Relaxed structures: Pm-3m BaMoO3(110) on P21/c HfO2(10-1)

3 cells of BaMoO3(110) on 2 of HfO2(10-1), with [1-11] along [101]; the film is strained by +4.8% and −4.0% in the plane and +0.0% along its normal. The learned potential PET-MAD placed the film on the substrate, for up to three pairs of terminations. DFT then relaxed up to 6 Å on each side of the interface, with the rest of the substrate held and the rest of the film rigid, and the same atoms of each slab alone.

The interface (15 Ba, 40 Hf, 15 Mo and 125 O atoms), relaxed in r2SCAN+rVV10:
195
Lattice="0 6.7011 0 -10.3409 0 0 0 0 48" pbc="T T F"
O -5.58 5.865 6.654
O -0.41 5.865 6.654
Hf -5.343 0.942 7.591
Hf -0.172 0.942 7.591
O -6.394 2.889 7.561
O -1.224 2.889 7.561
O -9.11 2.549 7.775
O -3.94 2.549 7.775
Hf -10.25 4.399 7.969
Hf -5.08 4.399 7.969
O -9.373 6.367 8.613
O -4.202 6.367 8.613
O -6.844 0.722 8.821
O -1.673 0.722 8.821
Hf -7.598 2.687 9.26
Hf -2.427 2.687 9.26
O -6.49 4.677 9.464
O -1.319 4.677 9.464
O -9.009 4.205 9.802
O -3.838 4.205 9.802
Hf -7.963 6.146 10.014
Hf -2.792 6.146 10.014
O -8.628 1.393 10.542
O -3.457 1.393 10.542
O -6.049 2.514 10.735
O -0.878 2.514 10.735
Hf -5.387 4.398 11.378
Hf -0.217 4.398 11.378
O -6.411 6.389 11.531
O -1.241 6.389 11.531
O -9.086 5.922 11.8
O -3.916 5.922 11.8
Hf -10.132 1.22 11.906
Hf -4.962 1.22 11.906
O -9.493 3.136 12.57
O -4.323 3.136 12.57
O -6.908 4.235 12.733
O -1.737 4.235 12.733
Hf -7.542 6.173 13.368
Hf -2.371 6.173 13.368
O -6.504 1.446 13.508
O -1.334 1.446 13.508
O -9.007 0.967 13.77
O -3.837 0.967 13.77
Hf -7.97 2.941 13.911
Hf -2.799 2.941 13.911
O -8.604 4.879 14.545
O -3.433 4.879 14.545
O -6.018 5.977 14.708
O -0.848 5.977 14.708
Hf -5.385 1.214 15.342
Hf -0.214 1.214 15.342
O -6.422 3.188 15.482
O -1.252 3.188 15.482
O -9.089 2.709 15.745
O -3.919 2.709 15.745
Hf -10.127 4.683 15.885
Hf -4.956 4.683 15.885
O -9.493 6.621 16.519
O -4.323 6.621 16.519
O -6.908 1.018 16.682
O -1.737 1.018 16.682
Hf -7.542 2.956 17.317
Hf -2.371 2.956 17.317
O -6.504 4.93 17.457
O -1.334 4.93 17.457
O -9.007 4.452 17.719
O -3.837 4.452 17.719
Hf -7.97 6.426 17.859
Hf -2.799 6.426 17.859
O -8.604 1.662 18.494
O -3.433 1.662 18.494
O -6.018 2.761 18.657
O -0.848 2.761 18.657
Hf -5.385 4.698 19.291
Hf -0.214 4.698 19.291
O -6.422 6.673 19.431
O -1.252 6.673 19.431
O -9.089 6.194 19.694
O -3.919 6.194 19.694
Hf -10.127 1.467 19.834
Hf -4.956 1.467 19.834
O -9.493 3.404 20.468
O -4.323 3.404 20.468
O -6.908 4.503 20.631
O -1.737 4.503 20.631
Hf -7.546 6.434 21.273
Hf -2.375 6.434 21.271
O -6.508 1.711 21.418
O -1.35 1.71 21.397
O -9.02 1.237 21.669
O -3.853 1.234 21.675
Hf -7.983 3.212 21.823
Hf -2.805 3.212 21.815
O -8.625 5.133 22.415
O -3.454 5.131 22.44
O -6.111 6.278 22.728
O -0.904 6.275 22.66
Hf -5.385 1.509 23.241
Hf -0.228 1.491 23.24
O -1.202 3.414 23.345
O -6.376 3.468 23.364
O -9.042 2.936 23.698
O -3.872 2.94 23.707
Hf -10.111 4.935 23.821
Hf -4.944 4.935 23.845
O -9.432 0.226 24.324
O -4.25 0.208 24.346
O -6.771 1.422 24.791
O -1.635 1.362 24.833
Hf -2.274 3.369 25.249
O -1.323 5.15 25.199
Hf -7.451 3.388 25.283
O -6.407 5.159 25.378
O -8.912 4.736 25.508
Hf -7.888 6.598 25.502
O -3.806 4.666 25.617
Hf -2.78 6.543 25.589
O -1.83 3.057 27.134
O -8.442 0.625 27.179
O -3.438 0.669 27.21
O -7.039 3.046 27.175
O -0.172 5.322 27.565
Ba -4.367 2.982 28.461
O -6.048 0.722 28.635
Ba -0.844 0.858 28.558
Mo -7.766 1.81 28.699
O -9.558 2.946 28.709
Mo -0.954 4.163 28.65
Ba -7.984 5.116 28.696
O -2.694 5.221 28.704
Mo -4.34 6.395 28.779
O -1.823 2.98 30.031
O -8.665 0.714 30.073
O -3.512 0.756 30.115
O -6.921 2.952 30.075
O -5.256 5.194 30.052
O -0.11 5.188 30.184
Ba -6.11 0.723 31.531
O -0.923 0.773 31.487
Mo -2.648 1.88 31.498
Ba -9.54 2.993 31.511
O -4.361 2.972 31.466
Mo -6.066 4.066 31.46
O -7.816 5.201 31.493
Ba -2.62 5.217 31.516
Mo -9.552 6.356 31.502
O -3.517 0.743 32.945
O -8.669 0.759 32.92
O -6.939 2.971 32.915
O -1.783 2.989 32.906
O -5.217 5.205 32.91
O -0.053 5.236 32.942
O -6.095 0.741 34.344
Ba -0.925 0.741 34.344
Mo -7.819 1.858 34.344
O -9.543 2.975 34.344
Ba -4.372 2.975 34.344
Mo -0.925 4.092 34.344
Ba -7.819 5.209 34.344
O -2.648 5.209 34.344
Mo -4.372 6.325 34.344
O -8.681 0.741 35.769
O -3.51 0.741 35.769
O -6.957 2.975 35.769
O -1.787 2.975 35.769
O -5.234 5.209 35.769
O -0.063 5.209 35.769
Ba -6.113 0.72 37.176
O -0.928 0.747 37.223
Mo -2.647 1.862 37.198
Ba -9.56 2.954 37.176
O -4.375 2.981 37.223
Mo -6.094 4.096 37.198
O -7.822 5.215 37.223
Ba -2.666 5.188 37.176
Mo -9.541 6.33 37.198
O -3.537 0.688 38.533
O -6.984 2.921 38.533
O -0.09 5.155 38.533
O -8.724 0.723 38.68
O -1.83 2.956 38.68
O -5.277 5.19 38.68
O -6.086 0.741 40.017
Mo -7.772 2.036 40.043
O -9.533 2.975 40.017
Mo -0.878 4.269 40.043
O -2.639 5.208 40.017
Mo -4.325 6.503 40.043
Ba -0.955 0.832 40.115
Ba -4.402 3.066 40.115
Ba -7.849 5.299 40.115
O -3.601 0.738 41.362
O -7.047 2.971 41.362
O -0.154 5.205 41.362

The strained slab of Pm-3m BaMoO3(110) alone (15 Ba, 15 Mo and 45 O atoms), relaxed in r2SCAN+rVV10:
75
Lattice="0 6.7011 0 -10.3409 0 0 0 0 28" pbc="T T F"
O -3.609 0.765 7.059
O -7.056 2.999 7.059
O -0.162 5.233 7.059
Ba -1.061 0.841 8.188
Ba -4.508 3.075 8.188
Ba -7.955 5.308 8.187
O -6.144 0.687 8.287
Mo -7.886 2.05 8.324
O -9.591 2.921 8.287
Mo -0.992 4.284 8.324
O -2.697 5.155 8.286
Mo -4.439 6.518 8.324
O -8.755 0.731 9.677
O -1.861 2.965 9.677
O -5.308 5.198 9.677
O -3.508 0.623 9.838
O -6.955 2.856 9.838
O -0.061 5.09 9.838
O -0.93 0.727 11.117
Mo -2.65 1.849 11.143
O -4.377 2.96 11.117
Mo -6.097 4.082 11.143
O -7.824 5.194 11.117
Mo -9.544 6.316 11.143
Ba -6.118 0.715 11.181
Ba -9.565 2.949 11.181
Ba -2.671 5.183 11.181
O -8.684 0.723 12.559
O -3.523 0.733 12.601
O -6.97 2.966 12.601
O -1.79 2.957 12.559
O -5.237 5.191 12.559
O -0.076 5.2 12.601
O -6.118 0.715 13.997
Ba -0.947 0.715 13.997
Mo -7.841 1.832 13.997
O -9.565 2.949 13.997
Ba -4.394 2.949 13.997
Mo -0.947 4.066 13.997
Ba -7.841 5.183 13.997
O -2.671 5.183 13.997
Mo -4.394 6.299 13.997
O -8.703 0.715 15.422
O -3.533 0.715 15.422
O -6.979 2.949 15.422
O -1.809 2.949 15.422
O -5.256 5.183 15.422
O -0.086 5.183 15.422
Ba -6.135 0.694 16.829
Ba -9.582 2.928 16.829
Ba -2.688 5.161 16.829
O -0.951 0.721 16.876
Mo -2.669 1.836 16.851
O -4.398 2.955 16.876
Mo -6.116 4.07 16.851
O -7.845 5.189 16.876
Mo -9.563 6.303 16.851
O -3.559 0.661 18.186
O -7.006 2.895 18.186
O -0.112 5.129 18.186
O -8.746 0.696 18.332
O -1.852 2.93 18.332
O -5.299 5.164 18.332
O -6.109 0.715 19.67
Mo -7.794 2.01 19.695
O -9.556 2.949 19.67
Mo -0.9 4.243 19.695
O -2.662 5.182 19.67
Mo -4.347 6.477 19.695
Ba -0.978 0.806 19.767
Ba -4.425 3.039 19.767
Ba -7.872 5.273 19.767
O -3.623 0.711 21.015
O -7.07 2.945 21.015
O -0.176 5.179 21.015
